Relaxed structures from a DFT study of Mo on Ta's site in Ta2O5 (C2/c)

They can include metastable forms and reference structures, such as a clean host or a free molecule. Learned potentials proposed many of the starting structures, and made any amorphous part.

A periodic cell (MoO120Ta47, charge -2, atomic moments summing to 2.7 μB), relaxed in r2SCAN:
168
Lattice="-12.8228 0 -0.0563 -3.7247 7.3006 -10.7666 -3.7247 -7.3006 -10.7666" pbc="T T T"
O -7.831 0.478 -20.209
O -10.594 -0.362 -19.535
O -13.107 0.257 -18.993
O -15.987 -0.275 -18.74
O -12.08 -2.098 -18.178
O -18.48 0.327 -18.104
Ta -10.245 -1.191 -17.61
Ta -16.67 1.232 -17.628
O -8.469 -0.494 -17.502
O -14.878 1.926 -17.503
Ta -6.694 -1.2 -17.416
Ta -13.11 1.227 -17.418
O -17.664 -2.098 -16.882
O -11.251 0.343 -16.856
O -17.663 2.785 -16.871
O -7.35 -2.709 -16.294
O -13.75 -0.281 -16.296
O -7.355 2.169 -16.279
O -10.245 -2.171 -16.041
O -16.643 0.268 -16.04
O -10.24 2.696 -16.021
O -12.749 -2.797 -15.5
O -6.346 -0.358 -15.45
O -12.75 2.088 -15.483
Ta -10.902 -3.673 -14.919
O -15.549 -1.955 -14.851
Ta -17.318 -1.232 -14.946
Ta -10.914 1.196 -14.911
Ta -17.329 3.633 -14.938
O -9.126 -4.383 -14.831
O -9.134 0.488 -14.82
O -15.55 2.93 -14.833
Ta -7.352 -3.671 -14.723
Ta -13.768 -1.268 -14.722
Ta -7.359 1.192 -14.726
Ta -13.777 3.646 -14.736
O -5.521 -2.781 -14.151
O -11.927 -0.348 -14.182
O -11.909 4.503 -14.176
O -5.513 2.082 -14.139
O -14.422 -4.59 -13.679
O -8.03 -2.169 -13.611
O -14.447 0.261 -13.633
O -8.022 2.698 -13.601
O -14.403 5.127 -13.616
O -17.323 -5.131 -13.377
O -10.892 -2.712 -13.351
O -17.327 -0.275 -13.368
O -17.328 4.597 -13.363
O -10.903 2.15 -13.335
O -7.015 -4.522 -12.789
O -13.4 -2.086 -12.819
O -7.015 0.344 -12.772
O -13.414 2.764 -12.803
O -7.012 5.214 -12.773
Ta -11.58 -6.064 -12.227
O -9.802 -5.355 -12.153
Ta -5.166 -3.62 -12.198
O -16.234 -2.896 -12.177
Ta -11.621 -1.228 -12.233
O -9.821 -0.502 -12.152
Ta -5.173 1.226 -12.2
O -16.219 1.933 -12.158
Ta -11.574 3.66 -12.225
Ta -5.167 6.105 -12.195
Ta -14.439 1.228 -12.068
O -9.797 4.37 -12.134
Ta -8.031 -6.057 -12.033
Ta -14.497 -3.732 -12.015
Ta -8.056 -1.198 -12.042
Ta -8.023 3.669 -12.036
Ta -14.44 6.131 -12.032
O -12.561 -4.519 -11.486
O -6.194 -2.082 -11.46
O -12.602 0.345 -11.485
O -6.184 2.775 -11.46
O -12.576 5.187 -11.505
O -15.104 -5.135 -11.008
O -15.118 4.573 -10.97
O -8.703 -2.695 -10.921
O -15.107 -0.269 -10.945
O -8.695 2.158 -10.925
O -8.698 7.031 -10.927
O -11.545 -7.035 -10.665
O -11.571 -2.154 -10.651
O -11.573 2.692 -10.653
O -5.187 -4.588 -10.637
O -5.173 0.266 -10.628
O -5.171 5.129 -10.631
O -14.023 6.867 -10.183
O -7.713 -5.203 -10.118
O -14.085 -2.776 -10.119
O -7.685 -0.349 -10.096
O -14.09 2.082 -10.12
O -7.68 4.516 -10.093
Ta -12.274 6.075 -9.554
Ta -5.789 -6.138 -9.529
Ta -12.247 -3.674 -9.537
Ta -5.843 -1.247 -9.521
Ta -12.25 1.193 -9.544
Ta -5.841 3.63 -9.513
O -10.472 5.353 -9.463
O -10.468 -4.374 -9.444
Ta -8.693 -3.684 -9.357
O -4.064 -1.942 -9.422
Ta -15.104 -1.25 -9.381
O -10.473 0.485 -9.447
Ta -8.699 1.192 -9.355
O -4.065 2.92 -9.421
Ta -15.109 3.631 -9.392
Ta -8.713 6.068 -9.354
Mo -15.056 -6.114 -9.294
O -13.201 -5.187 -8.777
O -6.859 -2.78 -8.778
O -13.268 -0.345 -8.804
O -6.856 2.082 -8.781
O -13.267 4.502 -8.803
O -2.977 -4.576 -8.189
O -9.366 -2.162 -8.237
O -2.955 0.266 -8.214
O -9.367 2.7 -8.249
O -2.952 5.132 -8.221
O -12.235 -2.686 -7.969
O -5.843 -0.271 -7.955
O -12.252 2.156 -7.972
O -5.852 -5.137 -7.942
O -5.838 4.589 -7.943
O -8.373 -4.529 -7.408
O -14.753 -2.071 -7.438
O -8.349 0.345 -7.413
O -14.765 2.773 -7.437
Ta -12.913 -1.205 -6.857
Ta -12.926 3.668 -6.864
Ta -6.498 -3.664 -6.844
O -11.139 -0.49 -6.755
Ta -6.509 1.227 -6.833
O -11.147 4.368 -6.768
Ta -2.964 -3.631 -6.657
O -4.75 -2.914 -6.726
Ta -9.36 -1.208 -6.665
O -4.732 1.934 -6.741
Ta -9.372 3.659 -6.673
Ta -2.954 1.228 -6.644
O -7.534 -2.096 -6.094
O -13.939 0.347 -6.118
O -7.524 2.773 -6.104
O -10.032 2.146 -5.58
O -10.048 -2.704 -5.549
O -3.626 -0.273 -5.529
O -12.923 -2.161 -5.28
O -6.504 0.261 -5.268
O -12.925 2.696 -5.294
O -2.609 -2.772 -4.67
O -9.016 -0.349 -4.723
O -2.612 2.083 -4.699
Ta -7.192 -1.245 -4.151
Ta -13.592 1.196 -4.173
O -11.818 0.487 -4.085
O -5.407 -1.943 -4.05
Ta -3.636 -1.235 -3.954
Ta -10.047 1.216 -3.981
O -1.787 -0.346 -3.374
O -8.188 2.082 -3.422
O -4.296 0.267 -2.84
O -7.183 -0.274 -2.586
O -9.688 0.35 -2.05
O -12.492 -0.492 -1.415
O -2.47 0.343 -0.701

A periodic cell (MoO120Ta47, atomic moments summing to 0.9 μB), relaxed in r2SCAN:
168
Lattice="-12.8228 0 -0.0563 -3.7247 7.3006 -10.7666 -3.7247 -7.3006 -10.7666" pbc="T T T"
O -17.819 -0.375 -20.899
O -7.762 0.497 -20.166
O -10.577 -0.352 -19.544
O -13.085 0.277 -19.013
O -15.98 -0.268 -18.739
O -12.08 -2.086 -18.178
O -18.488 0.361 -18.233
Ta -10.235 -1.195 -17.6
Ta -16.642 1.238 -17.636
O -8.457 -0.492 -17.507
Ta -13.088 1.253 -17.45
O -14.868 1.949 -17.54
Ta -6.676 -1.187 -17.426
O -17.661 -2.081 -16.895
O -11.253 0.351 -16.863
O -17.662 2.78 -16.89
O -7.342 -2.694 -16.299
O -13.765 -0.26 -16.344
O -7.348 2.164 -16.299
O -16.65 0.272 -16.064
O -10.239 -2.161 -16.03
O -10.233 2.706 -16.03
O -12.749 -2.772 -15.492
O -6.332 -0.343 -15.472
O -12.748 2.093 -15.496
Ta -10.903 -3.664 -14.913
Ta -17.315 -1.232 -14.946
Ta -10.905 1.207 -14.917
O -15.541 2.929 -14.85
Ta -17.317 3.631 -14.945
O -9.125 -4.365 -14.821
O -15.536 -1.935 -14.847
Ta -13.763 -1.217 -14.78
O -9.13 0.496 -14.822
Ta -13.767 3.641 -14.752
Ta -7.345 -3.662 -14.734
Ta -7.352 1.199 -14.73
O -11.922 -0.342 -14.178
O -11.918 4.522 -14.176
O -5.501 -2.779 -14.146
O -5.51 2.088 -14.148
O -14.432 -4.609 -13.605
O -8.013 -2.162 -13.613
O -14.428 0.27 -13.645
O -8.019 2.7 -13.611
O -14.427 5.132 -13.628
O -17.311 -5.138 -13.373
O -17.315 -0.268 -13.375
O -17.32 4.599 -13.376
O -10.909 -2.692 -13.346
O -10.906 2.168 -13.345
O -6.997 -4.518 -12.783
O -13.418 -2.073 -12.819
O -6.998 0.346 -12.783
O -13.414 2.777 -12.809
O -7.006 5.213 -12.783
Ta -11.57 -6.071 -12.233
Ta -5.159 -3.642 -12.197
Ta -11.552 -1.18 -12.231
Ta -5.161 1.238 -12.202
O -16.206 1.939 -12.165
Ta -11.575 3.672 -12.226
Ta -5.165 6.101 -12.2
O -9.797 -5.356 -12.137
Ta -14.378 -3.576 -12.086
O -16.186 -2.968 -12.134
O -9.783 -0.481 -12.133
Ta -14.43 1.236 -12.074
O -9.797 4.375 -12.137
Ta -14.445 6.112 -12.052
Ta -8.018 -6.061 -12.04
Ta -8.007 -1.199 -12.043
Ta -8.022 3.67 -12.043
O -12.608 -4.52 -11.491
O -6.169 -2.09 -11.462
O -12.586 0.348 -11.495
O -6.18 2.779 -11.462
O -12.592 5.212 -11.491
O -15.095 -0.276 -10.96
O -15.113 4.581 -10.963
O -15.064 -5.173 -10.877
O -8.684 -2.699 -10.933
O -8.69 2.164 -10.926
O -8.691 7.035 -10.928
O -11.58 -7.021 -10.66
O -11.586 -2.164 -10.675
O -11.578 2.702 -10.659
O -5.15 -4.612 -10.636
O -5.163 0.27 -10.634
O -5.169 5.134 -10.631
O -7.667 -5.206 -10.102
O -14.094 -2.794 -10.13
O -7.671 -0.345 -10.097
O -14.089 2.081 -10.127
O -7.681 4.521 -10.096
Ta -5.807 -6.125 -9.511
O -10.46 -4.371 -9.46
Ta -12.236 -3.67 -9.538
Ta -5.831 -1.231 -9.514
O -10.47 0.491 -9.453
Ta -12.246 1.199 -9.544
Ta -5.839 3.633 -9.514
O -10.481 5.375 -9.46
Ta -12.275 6.074 -9.547
Mo -15.09 -6.063 -9.383
Ta -8.681 -3.67 -9.367
O -4.056 -1.94 -9.424
Ta -15.105 -1.232 -9.386
Ta -8.693 1.198 -9.358
O -4.065 2.922 -9.421
Ta -15.11 3.627 -9.39
Ta -8.706 6.066 -9.361
O -13.246 -5.202 -8.805
O -6.847 -2.774 -8.782
O -13.263 -0.347 -8.81
O -6.856 2.088 -8.776
O -13.27 4.513 -8.806
O -2.98 -4.613 -8.217
O -9.358 -2.163 -8.248
O -2.953 0.268 -8.216
O -9.365 2.7 -8.238
O -2.956 5.13 -8.215
O -12.238 -2.694 -7.977
O -12.249 2.163 -7.974
O -5.845 -5.136 -7.948
O -5.835 -0.264 -7.946
O -5.842 4.598 -7.944
O -8.349 -4.51 -7.417
O -14.754 -2.091 -7.449
O -8.347 0.347 -7.411
O -14.761 2.776 -7.439
Ta -12.916 -1.195 -6.86
Ta -12.921 3.67 -6.861
Ta -6.496 -3.632 -6.837
O -11.139 -0.491 -6.767
Ta -6.509 1.238 -6.829
O -11.144 4.374 -6.766
Ta -2.949 -3.638 -6.656
O -4.728 -2.921 -6.74
Ta -9.363 -1.201 -6.679
O -4.731 1.943 -6.736
Ta -9.368 3.672 -6.673
Ta -2.955 1.238 -6.646
O -7.522 -2.084 -6.095
O -13.936 0.347 -6.123
O -7.526 2.783 -6.089
O -10.034 -2.698 -5.557
O -3.623 -0.267 -5.531
O -10.036 2.172 -5.544
O -12.922 -2.163 -5.294
O -6.511 0.272 -5.261
O -12.924 2.704 -5.292
O -2.611 -2.779 -4.703
O -9.02 -0.344 -4.727
O -2.608 2.088 -4.7
Ta -7.179 -1.239 -4.151
Ta -13.59 1.198 -4.176
O -5.402 -1.939 -4.054
O -11.812 0.496 -4.081
Ta -3.625 -1.235 -3.963
Ta -10.034 1.192 -3.985
O -1.784 -0.345 -3.383
O -8.198 2.094 -3.408
O -4.291 0.269 -2.841
O -7.183 -0.268 -2.58
O -9.694 0.35 -2.037
O -12.493 -0.484 -1.401
O -2.455 0.345 -0.694

A periodic cell (MoO50Ta19, charge +1), relaxed in HSE06:
70
Lattice="6.4114 -7.3006 0.0282 -7.7548 -2.4335 5.341 -5.068 -7.3006 -5.3974" pbc="T T T"
Ta -0.822 -13.372 -4.132
Ta -3.631 -10.931 -3.969
O -5.336 -6.728 -4.045
Mo -3.65 -6.1 -3.966
O -1.781 -14.931 -3.375
O -1.786 -10.068 -3.373
O 2.175 -11.973 -2.801
O -4.29 -9.476 -2.827
O -0.779 -12.422 -2.582
O -7.203 -9.994 -2.6
O -0.775 -7.566 -2.569
O -3.278 -11.824 -2.039
O 3.132 -9.414 -2.005
O -3.284 -6.964 -2.046
Ta -7.853 -8.514 -1.47
Ta -1.44 -6.08 -1.451
Ta -1.419 -10.915 -1.429
O 0.361 -10.27 -1.352
O -6.078 -7.825 -1.377
Ta -4.244 -13.308 -1.296
O -6.058 -12.731 -1.342
Ta -4.296 -8.496 -1.275
Ta 2.112 -6.07 -1.261
O 0.336 -5.39 -1.348
Ta 2.14 -10.946 -1.237
O -2.494 -14.276 -0.691
O -8.884 -11.818 -0.707
O -2.452 -9.396 -0.699
O 3.958 -6.965 -0.663
O -2.45 -4.529 -0.69
O -4.948 -10.005 -0.153
O -4.948 -5.141 -0.154
O 1.457 -7.545 -0.103
O 1.458 -2.665 -0.117
O -4.959 -14.9 -0.039
O -7.855 -14.349 0.082
O -1.475 -11.92 0.097
O -7.898 -9.473 0.091
O -1.469 -7.041 0.107
O -1.458 -2.166 0.12
O -3.961 -2.778 0.644
O -3.969 -12.532 0.655
O -10.423 -9.998 0.702
O -3.96 -7.645 0.656
O 2.471 -5.198 0.699
Ta -8.501 -10.975 1.225
Ta -2.114 -8.529 1.246
Ta -8.528 -6.114 1.223
Ta -2.107 -3.668 1.242
O -6.743 -11.651 1.317
O -0.336 -9.214 1.331
O -6.747 -6.782 1.305
O -0.33 -4.344 1.345
Ta -4.958 -10.959 1.405
Ta 1.437 -8.532 1.433
Ta -4.967 -6.106 1.401
O -3.132 -10.075 1.987
O -9.559 -7.653 1.953
O -3.136 -5.198 1.999
O -5.632 -9.483 2.539
O -5.647 -4.602 2.526
O 0.779 -7.07 2.613
O -2.13 -7.553 2.794
O -8.539 -5.131 2.765
O -4.627 -6.959 3.349
O -4.63 -2.098 3.349
Ta -2.783 -10.942 3.927
Ta -2.785 -6.069 3.927
O -1.01 -10.252 4.029
Ta -5.641 -3.638 4.058

A periodic cell (MoO50Ta19, net moment 1 μB), relaxed in HSE06:
70
Lattice="6.4114 -7.3006 0.0282 -7.7548 -2.4335 5.341 -5.068 -7.3006 -5.3974" pbc="T T T"
Ta -0.741 -13.421 -4.119
Ta -3.623 -10.956 -3.988
O -5.39 -6.777 -4.031
Mo -3.613 -6.058 -3.949
O -1.788 -14.94 -3.372
O -1.793 -10.076 -3.378
O 2.096 -11.929 -2.792
O -4.285 -9.48 -2.832
O -0.799 -12.423 -2.572
O -7.194 -9.996 -2.598
O -0.787 -7.563 -2.573
O -3.296 -11.822 -2.035
O 3.13 -9.404 -2.006
O -3.282 -6.952 -2.049
Ta -7.848 -8.51 -1.475
Ta -1.412 -10.926 -1.45
O -6.075 -7.825 -1.373
Ta -1.438 -6.075 -1.45
Ta -4.242 -13.312 -1.295
O -6.055 -12.739 -1.335
Ta 2.129 -10.947 -1.252
O 0.346 -10.245 -1.338
Ta -4.288 -8.496 -1.29
O 0.338 -5.391 -1.342
Ta 2.119 -6.064 -1.236
O -2.479 -14.264 -0.689
O -8.865 -11.838 -0.722
O -2.456 -9.39 -0.706
O 3.955 -6.965 -0.655
O -2.457 -4.528 -0.692
O -4.949 -9.994 -0.151
O -4.921 -14.914 -0.054
O 1.454 -7.553 -0.101
O -4.953 -5.126 -0.142
O 1.439 -2.71 -0.146
O -7.86 -14.357 0.086
O -1.477 -11.904 0.099
O -7.874 -9.461 0.086
O -1.464 -7.037 0.107
O -1.462 -2.173 0.109
O -10.376 -10.107 0.621
O -3.973 -12.524 0.66
O -3.957 -7.635 0.654
O 2.457 -5.199 0.69
O -3.958 -2.772 0.665
Ta -8.555 -10.954 1.206
Ta -2.124 -8.531 1.239
Ta -8.524 -6.097 1.22
Ta -2.114 -3.669 1.243
O -6.76 -11.629 1.3
O -0.34 -9.207 1.333
O -6.745 -6.772 1.307
O -0.337 -4.345 1.345
Ta -4.987 -10.955 1.405
Ta 1.441 -8.537 1.438
Ta -4.969 -6.086 1.415
O -3.136 -10.07 1.989
O -9.526 -7.63 1.969
O -3.118 -5.206 1.997
O -5.63 -9.481 2.554
O 0.777 -7.066 2.612
O -5.618 -4.611 2.552
O -2.126 -7.559 2.791
O -8.532 -5.117 2.765
O -4.618 -6.97 3.347
O -4.626 -2.096 3.35
Ta -2.79 -10.939 3.925
Ta -2.783 -6.079 3.938
O -1.015 -10.247 4.019
Ta -5.65 -3.618 4.105

A periodic cell (MoO50Ta19, charge -1, net moment 2 μB), relaxed in HSE06:
70
Lattice="6.4114 -7.3006 0.0282 -7.7548 -2.4335 5.341 -5.068 -7.3006 -5.3974" pbc="T T T"
Ta -0.729 -13.432 -4.128
O -5.426 -6.756 -4.059
Ta -3.629 -10.984 -3.959
Mo -3.578 -6.051 -3.913
O -1.786 -14.956 -3.375
O -1.798 -10.074 -3.379
O 2.098 -11.903 -2.784
O -4.294 -9.488 -2.824
O -0.797 -12.426 -2.572
O -7.189 -9.999 -2.602
O -0.781 -7.559 -2.577
O -3.299 -11.842 -2.02
O 3.129 -9.394 -1.999
O -3.268 -6.978 -2.006
Ta -1.444 -10.958 -1.459
Ta -7.848 -8.505 -1.473
Ta -1.453 -6.072 -1.451
O -6.074 -12.708 -1.356
O -6.073 -7.821 -1.375
Ta -4.304 -13.406 -1.251
Ta 2.104 -10.935 -1.251
O 0.323 -10.25 -1.345
Ta -4.291 -8.501 -1.287
O 0.334 -5.394 -1.338
Ta 2.111 -6.068 -1.236
O -2.435 -14.258 -0.696
O -8.857 -11.838 -0.727
O -2.461 -9.395 -0.695
O 3.951 -6.962 -0.664
O -2.46 -4.528 -0.694
O -4.91 -14.892 -0.159
O -4.956 -9.989 -0.141
O 1.459 -7.573 -0.122
O -4.958 -5.12 -0.135
O 1.445 -2.705 -0.113
O -7.881 -14.338 0.084
O -1.457 -11.895 0.113
O -7.851 -9.47 0.08
O -1.453 -7.036 0.109
O -1.462 -2.17 0.109
O -10.331 -10.116 0.601
O -3.955 -12.502 0.671
O -3.957 -7.632 0.663
O 2.438 -5.205 0.679
O -3.955 -2.772 0.664
Ta -8.556 -10.957 1.205
Ta -2.124 -8.531 1.232
Ta -8.524 -6.088 1.219
Ta -2.124 -3.665 1.241
O -6.753 -11.636 1.299
O -0.341 -9.208 1.338
O -6.741 -6.768 1.314
O -0.347 -4.346 1.334
Ta -4.984 -10.961 1.406
Ta 1.439 -8.524 1.445
Ta -4.972 -6.081 1.424
O -3.132 -10.065 1.994
O -9.479 -7.612 1.974
O -3.121 -5.204 1.991
O -5.629 -9.476 2.549
O 0.788 -7.041 2.556
O -5.612 -4.616 2.572
O -2.128 -7.558 2.785
O -8.525 -5.111 2.771
O -4.622 -6.972 3.345
O -4.625 -2.097 3.344
Ta -2.792 -10.938 3.924
Ta -2.79 -6.077 3.935
O -1.015 -10.25 4.017
Ta -5.653 -3.615 4.131

A periodic cell (MoO50Ta19, charge -2, net moment 3 μB), relaxed in HSE06:
70
Lattice="6.4114 -7.3006 0.0282 -7.7548 -2.4335 5.341 -5.068 -7.3006 -5.3974" pbc="T T T"
Ta -0.714 -13.441 -4.144
O -5.454 -6.808 -4.079
Ta -3.63 -11 -3.939
Mo -3.562 -6.1 -3.86
O -1.786 -14.956 -3.375
O -1.789 -10.073 -3.39
O 2.097 -11.87 -2.767
O -4.291 -9.47 -2.829
O -0.775 -12.433 -2.575
O -7.183 -9.992 -2.606
O -0.795 -7.553 -2.588
O -3.281 -11.817 -2.04
O 3.136 -9.377 -1.996
O -3.271 -6.978 -1.916
Ta -1.466 -10.985 -1.474
Ta -7.857 -8.498 -1.472
O -6.097 -12.653 -1.395
O -6.075 -7.821 -1.369
Ta -1.472 -6.07 -1.446
Ta 2.084 -10.92 -1.252
O 0.304 -10.241 -1.349
Ta -4.297 -8.511 -1.274
O 0.329 -5.401 -1.337
Ta -4.356 -13.46 -1.216
Ta 2.103 -6.061 -1.234
O -2.42 -14.255 -0.69
O -8.846 -11.847 -0.741
O -2.46 -9.398 -0.688
O 3.951 -6.959 -0.672
O -2.458 -4.522 -0.691
O -4.958 -14.845 -0.213
O -4.957 -9.989 -0.128
O 1.465 -7.58 -0.13
O -4.962 -5.115 -0.129
O 1.447 -2.709 -0.107
O -7.874 -14.337 0.078
O -1.448 -11.894 0.116
O -7.831 -9.472 0.075
O -1.436 -7.033 0.121
O -1.46 -2.168 0.105
O -10.287 -10.154 0.564
O -3.95 -12.497 0.669
O -3.956 -7.637 0.678
O 2.42 -5.202 0.663
O -3.95 -2.764 0.683
Ta -8.56 -10.96 1.196
Ta -2.116 -8.537 1.221
Ta -8.523 -6.089 1.216
Ta -2.135 -3.658 1.239
O -6.744 -11.646 1.294
O -0.337 -9.214 1.343
O -6.741 -6.771 1.319
O -0.352 -4.338 1.326
Ta -4.984 -10.97 1.419
Ta -4.97 -6.082 1.424
Ta 1.44 -8.507 1.457
O -3.125 -10.064 1.996
O -9.464 -7.599 1.988
O -3.12 -5.208 1.983
O -5.632 -9.477 2.549
O 0.788 -7.026 2.532
O -5.604 -4.619 2.569
O -2.124 -7.562 2.78
O -8.519 -5.102 2.768
O -4.628 -6.974 3.341
O -4.621 -2.096 3.345
Ta -2.791 -10.932 3.921
Ta -2.777 -6.074 3.925
O -1.01 -10.249 4.014
Ta -5.653 -3.625 4.145

A periodic cell (MoO50Ta19, charge -3, net moment 2 μB), relaxed in HSE06:
70
Lattice="6.4114 -7.3006 0.0282 -7.7548 -2.4335 5.341 -5.068 -7.3006 -5.3974" pbc="T T T"
Ta -0.667 -13.46 -4.155
O -5.407 -6.79 -4.022
Ta -3.641 -11.021 -3.938
Mo -3.456 -6.111 -3.739
O -1.777 -14.957 -3.375
O -1.798 -10.082 -3.408
O -4.324 -9.509 -2.841
O 2.135 -11.869 -2.726
O -0.77 -12.425 -2.595
O -7.186 -9.995 -2.622
O -0.82 -7.572 -2.616
O -3.278 -11.826 -2.051
O 3.146 -9.374 -1.975
O -3.356 -7.055 -1.823
Ta -1.622 -6.048 -1.621
Ta -1.472 -10.975 -1.515
Ta -7.882 -8.497 -1.48
O -6.092 -12.674 -1.378
O 0.292 -10.215 -1.371
O -6.108 -7.823 -1.37
O 0.298 -5.42 -1.374
Ta -4.363 -8.576 -1.266
Ta -4.352 -13.477 -1.163
Ta 2.068 -10.897 -1.227
Ta 2.025 -6.03 -1.218
O -2.395 -14.236 -0.712
O -8.84 -11.86 -0.744
O -2.491 -9.434 -0.691
O 3.972 -6.955 -0.652
O -2.478 -4.502 -0.697
O -4.909 -14.847 -0.132
O -5.001 -10.017 -0.111
O 1.459 -7.575 -0.117
O -4.97 -5.096 -0.115
O 1.439 -2.721 -0.11
O -7.86 -14.343 0.08
O -1.405 -11.874 0.085
O -7.828 -9.488 0.065
O -1.487 -7.049 0.075
O -1.454 -2.161 0.092
O -10.276 -10.166 0.574
O -3.923 -12.468 0.667
O -4.004 -7.66 0.697
O 2.415 -5.208 0.66
O -3.956 -2.756 0.688
Ta -2.081 -8.461 1.143
Ta -8.529 -10.982 1.173
Ta -8.461 -6.019 1.206
Ta -2.123 -3.646 1.211
O -6.726 -11.663 1.322
O -0.328 -9.223 1.336
O -6.713 -6.764 1.315
O -0.358 -4.363 1.317
Ta -4.944 -6.085 1.433
Ta -4.96 -10.951 1.468
Ta 1.431 -8.499 1.471
O -9.405 -7.542 1.855
O -3.134 -10.06 2.006
O -3.112 -5.205 1.978
O -5.647 -9.482 2.57
O 0.785 -7.042 2.569
O -5.602 -4.611 2.579
O -2.123 -7.562 2.773
O -8.486 -5.074 2.778
O -4.635 -6.964 3.349
O -4.621 -2.098 3.35
Ta -2.781 -10.887 3.906
Ta -2.772 -6.103 3.909
O -0.997 -10.227 4.037
Ta -5.652 -3.638 4.163

A periodic cell (MoO50Ta19, charge +1), relaxed in DD-RSH-CAM:
70
Lattice="6.4114 -7.3006 0.0282 -7.7548 -2.4335 5.341 -5.068 -7.3006 -5.3974" pbc="T T T"
Ta -0.827 -13.366 -4.14
Ta -3.626 -10.922 -3.962
O -5.33 -6.702 -4.041
Mo -3.653 -6.098 -3.959
O -1.781 -14.921 -3.369
O -1.783 -10.061 -3.365
O 2.191 -11.985 -2.782
O -4.274 -9.486 -2.808
O -0.795 -12.414 -2.601
O -7.22 -9.983 -2.621
O -0.787 -7.559 -2.586
O -3.286 -6.972 -2.05
O -3.281 -11.834 -2.047
O 3.131 -9.423 -2.011
Ta -7.858 -8.518 -1.479
Ta -1.449 -6.084 -1.464
Ta -1.42 -10.919 -1.435
O 0.363 -10.305 -1.351
O -6.081 -7.861 -1.373
Ta -4.237 -13.312 -1.29
O -6.055 -12.764 -1.342
Ta -4.292 -8.496 -1.271
Ta 2.115 -6.075 -1.255
O 0.336 -5.425 -1.349
Ta 2.149 -10.955 -1.233
O -2.496 -14.282 -0.686
O -8.883 -11.825 -0.701
O -2.451 -9.405 -0.691
O 3.959 -6.972 -0.658
O -2.449 -4.536 -0.682
O -4.932 -9.996 -0.136
O 1.472 -7.536 -0.084
O -4.932 -5.131 -0.132
O 1.475 -2.655 -0.097
O -4.949 -14.896 -0.011
O -7.87 -14.358 0.063
O -1.49 -11.931 0.076
O -7.917 -9.482 0.071
O -1.485 -7.049 0.086
O -1.473 -2.177 0.099
O -3.969 -12.522 0.645
O -3.962 -7.638 0.65
O -3.963 -2.77 0.635
O -10.432 -9.982 0.707
O 2.475 -5.192 0.695
Ta -8.503 -10.97 1.219
Ta -2.117 -8.522 1.237
Ta -8.535 -6.113 1.216
Ta -2.111 -3.663 1.232
O -6.744 -11.617 1.318
O -0.336 -9.179 1.33
O -6.748 -6.748 1.305
O -0.329 -4.309 1.344
Ta -4.952 -10.955 1.412
Ta 1.441 -8.528 1.438
Ta -4.963 -6.102 1.408
O -3.132 -10.066 1.993
O -9.556 -7.645 1.96
O -3.134 -5.19 2.008
O -5.632 -4.611 2.547
O -5.616 -9.493 2.557
O 0.795 -7.077 2.629
O -8.555 -5.12 2.743
O -2.145 -7.543 2.775
O -4.627 -6.967 3.343
O -4.631 -2.107 3.341
Ta -2.786 -10.946 3.92
Ta -2.786 -6.074 3.919
O -1.01 -10.286 4.025
Ta -5.637 -3.641 4.066

A periodic cell (MoO50Ta19, net moment 1 μB), relaxed in DD-RSH-CAM:
70
Lattice="6.4114 -7.3006 0.0282 -7.7548 -2.4335 5.341 -5.068 -7.3006 -5.3974" pbc="T T T"
Ta -0.743 -13.414 -4.127
Ta -3.617 -10.951 -3.978
O -5.389 -6.747 -4.032
Mo -3.609 -6.047 -3.941
O -1.785 -14.93 -3.366
O -1.791 -10.066 -3.371
O 2.108 -11.937 -2.772
O -4.269 -9.489 -2.813
O -0.814 -12.414 -2.59
O -7.209 -9.987 -2.618
O -0.802 -7.553 -2.592
O -3.285 -6.959 -2.058
O -3.301 -11.835 -2.04
O 3.128 -9.414 -2.013
Ta -1.42 -10.932 -1.458
Ta -7.855 -8.515 -1.484
Ta -1.444 -6.08 -1.458
O -6.075 -7.859 -1.373
Ta -4.237 -13.32 -1.287
O -6.054 -12.773 -1.334
O 0.344 -10.28 -1.337
Ta -4.282 -8.501 -1.283
O 0.339 -5.425 -1.342
Ta 2.134 -10.952 -1.244
Ta 2.126 -6.07 -1.228
O -2.478 -14.272 -0.682
O -8.862 -11.847 -0.715
O -2.454 -9.399 -0.699
O -2.456 -4.536 -0.686
O 3.958 -6.973 -0.648
O -4.934 -9.985 -0.132
O 1.47 -7.544 -0.082
O -4.939 -5.116 -0.122
O 1.454 -2.702 -0.126
O -4.908 -14.908 -0.031
O -7.874 -14.364 0.067
O -1.492 -11.914 0.08
O -7.889 -9.47 0.066
O -1.479 -7.045 0.087
O -1.476 -2.183 0.089
O -10.378 -10.097 0.614
O -3.958 -7.626 0.647
O -3.975 -12.515 0.653
O 2.455 -5.19 0.684
O -3.96 -2.762 0.658
Ta -8.561 -10.948 1.197
Ta -2.129 -8.525 1.231
Ta -8.53 -6.092 1.212
Ta -2.12 -3.663 1.235
O -6.76 -11.594 1.3
O -0.34 -9.172 1.333
O -6.746 -6.737 1.308
O -0.338 -4.31 1.344
Ta -4.981 -10.949 1.413
Ta 1.447 -8.53 1.447
Ta -4.963 -6.08 1.424
O -3.133 -10.06 1.995
O -9.523 -7.622 1.976
O -3.116 -5.196 2.003
O -5.614 -9.489 2.574
O 0.793 -7.074 2.631
O -5.603 -4.62 2.571
O -8.547 -5.109 2.746
O -2.141 -7.55 2.772
O -4.62 -6.978 3.341
O -4.629 -2.106 3.342
Ta -2.796 -10.945 3.917
Ta -2.788 -6.085 3.93
O -1.015 -10.283 4.018
Ta -5.644 -3.625 4.113
